Relaxed structures: Fddd TiGe2(010) on I4/mmm WSi2(110)

3 cells of TiGe2(010) on 4 of WSi2(110), with [301] along [1-11]; the film is strained by +3.7% and +3.6% in the plane and −1.4% along its normal. The learned potential PET-MAD placed the film on the substrate, for up to three pairs of terminations. DFT then relaxed up to 6 Å on each side of the interface, with the rest of the substrate held and the rest of the film rigid, and the same atoms of each slab alone.

The interface (36 Ge, 48 Si, 18 Ti and 24 W atoms), relaxed in r2SCAN+rVV10:
126
Lattice="9.0159 0 0 -4.4626 7.834 0 0 0 38.4" pbc="T T F"
Si 3.411 0.643 6.823
Si 7.919 0.643 6.823
Si -1.134 3.282 6.824
Si 3.374 3.282 6.824
Si 1.18 4.56 6.823
Si 5.688 4.56 6.823
Si -3.365 7.199 6.824
Si 1.143 7.199 6.824
W 1.141 1.959 6.982
W 5.649 1.959 6.982
W -1.09 5.876 6.982
W 3.418 5.876 6.982
Si 2.262 1.307 9.107
Si 6.77 1.307 9.107
Si 0.017 2.612 9.106
Si 4.525 2.612 9.106
Si 0.03 5.224 9.107
Si 4.538 5.224 9.107
Si -2.215 6.529 9.106
Si 2.293 6.529 9.106
W 0.001 0.002 9.181
W 4.509 0.002 9.181
W -2.23 3.919 9.181
W 2.278 3.919 9.181
Si 3.393 0.648 11.384
Si 7.901 0.648 11.384
W 1.138 1.959 11.384
W 5.646 1.959 11.384
Si -1.117 3.269 11.384
Si 3.392 3.269 11.384
Si 1.162 4.565 11.384
Si 5.67 4.565 11.384
W -1.093 5.875 11.384
W 3.415 5.875 11.384
Si -3.348 7.186 11.384
Si 1.16 7.186 11.384
Si 2.254 1.306 13.637
Si 6.764 1.31 13.643
Si 0.021 2.606 13.645
Si 4.533 2.607 13.645
W -2.229 3.916 13.647
W 2.276 3.914 13.645
Si 4.535 5.223 13.646
Si -2.205 6.515 13.649
Si 2.305 6.519 13.64
W -4.46 7.829 13.642
W 0.047 7.83 13.645
Si 0.019 5.224 13.65
Si 3.382 0.649 15.904
Si 7.895 0.637 15.914
W 1.13 1.956 15.884
W 5.65 1.958 15.896
Si -1.116 3.272 15.948
Si 3.4 3.26 15.902
Si 1.144 4.564 15.922
W -1.092 5.869 15.921
W 3.423 5.858 15.897
Si -3.334 7.167 15.909
Si 1.175 7.171 15.891
Si 5.676 4.561 15.963
W 4.509 0.027 18.071
W 2.272 3.89 18.095
W 4.545 7.801 18.081
Si 2.233 1.32 18.158
Si 6.743 1.275 18.175
Si 0.015 2.576 18.175
Si 4.512 2.562 18.191
W 6.762 3.887 18.206
Si 4.518 5.218 18.24
Si -2.237 6.538 18.229
Si 2.29 6.522 18.162
Si 0.054 5.248 18.285
Ge 8.341 1.117 20.281
Ge 3.329 4.49 20.34
Ge -1.024 7.261 20.264
Ti 0.799 3.543 20.507
Ti -3.447 6.111 20.538
Ti 5.617 0.916 20.62
Ge 6.377 3.495 20.754
Ge 1.224 6.109 21.37
Ge 1.497 1.106 21.539
Ge 3.769 2.328 21.955
Ge -1.09 4.853 22.143
Ge 3.414 7.361 22.192
Ti -1.161 2.192 22.724
Ti 3.316 4.857 22.832
Ti -1.158 7.428 22.79
Ge 1.116 3.47 23.448
Ge -3.376 6.067 23.406
Ge 5.605 0.889 23.478
Ge 1.096 0.875 24.174
Ge 5.63 3.53 24.201
Ge 1.127 6.123 24.168
Ti 3.387 2.213 24.776
Ti -1.127 4.791 24.842
Ti 3.399 7.431 24.867
Ge -1.158 2.207 25.585
Ge 3.365 4.819 25.585
Ge -1.128 7.43 25.585
Ge 5.596 0.898 26.311
Ge 1.103 3.51 26.311
Ge -3.39 6.121 26.311
Ti 1.083 0.905 27.057
Ti 5.606 3.516 27.057
Ti 1.113 6.128 27.057
Ge 3.351 2.189 27.77
Ge -1.142 4.8 27.77
Ge 3.381 7.412 27.77
Ge -1.153 2.175 28.336
Ge 3.37 4.787 28.336
Ge -1.123 7.398 28.336
Ti 5.591 0.902 29.039
Ti 1.098 3.514 29.039
Ti -3.395 6.125 29.039
Ge 1.098 0.898 29.976
Ge 5.621 3.509 29.976
Ge 1.129 6.12 29.976
Ge 3.404 2.118 30.587
Ge -1.089 4.73 30.587
Ge 3.434 7.341 30.587
Ti 7.772 2.099 31.019
Ti 3.279 4.71 31.019
Ti -1.213 7.322 31.019
Ge 5.583 0.574 31.702
Ge 1.09 3.186 31.702
Ge 5.613 5.797 31.702

The strained slab of Fddd TiGe2(010) alone (36 Ge and 18 Ti atoms), relaxed in r2SCAN+rVV10:
54
Lattice="9.0159 0 0 -4.4626 7.834 0 0 0 25.6" pbc="T T F"
Ge 7.862 1.877 6.951
Ge 3.369 4.489 6.951
Ge -1.123 7.097 6.951
Ti 5.515 0.798 7.664
Ti 1.022 3.409 7.664
Ti 5.545 6.02 7.663
Ge 1.191 0.812 8.039
Ge 5.712 3.424 8.04
Ge 1.221 6.035 8.042
Ge 3.379 2.223 8.724
Ge -1.115 4.835 8.723
Ge 3.41 7.446 8.723
Ti -1.161 2.2 9.654
Ti 3.363 4.81 9.654
Ti -1.13 7.422 9.654
Ge 5.613 0.858 10.354
Ge 1.12 3.469 10.354
Ge -3.373 6.081 10.354
Ge 1.103 0.881 10.972
Ge 5.626 3.493 10.972
Ge 1.133 6.104 10.971
Ti 3.367 2.202 11.629
Ti -1.126 4.813 11.629
Ti 3.397 7.424 11.629
Ge -1.139 2.2 12.434
Ge 3.384 4.811 12.434
Ge -1.109 7.423 12.434
Ge 5.614 0.891 13.16
Ge 1.122 3.502 13.16
Ge -3.371 6.113 13.16
Ti 1.102 0.897 13.906
Ti 5.625 3.509 13.906
Ti 1.132 6.12 13.906
Ge 3.37 2.182 14.619
Ge -1.123 4.793 14.619
Ge 3.4 7.404 14.619
Ge -1.135 2.168 15.185
Ge 3.388 4.779 15.185
Ge -1.105 7.391 15.185
Ti 5.609 0.895 15.888
Ti 1.117 3.506 15.888
Ti -3.376 6.118 15.888
Ge 1.117 0.89 16.824
Ge 5.64 3.502 16.824
Ge 1.147 6.113 16.824
Ge 3.422 2.111 17.435
Ge -1.071 4.722 17.435
Ge 3.453 7.333 17.435
Ti 7.791 2.092 17.868
Ti 3.298 4.703 17.868
Ti -1.195 7.314 17.868
Ge 5.601 0.567 18.55
Ge 1.108 3.178 18.55
Ge 5.631 5.79 18.55
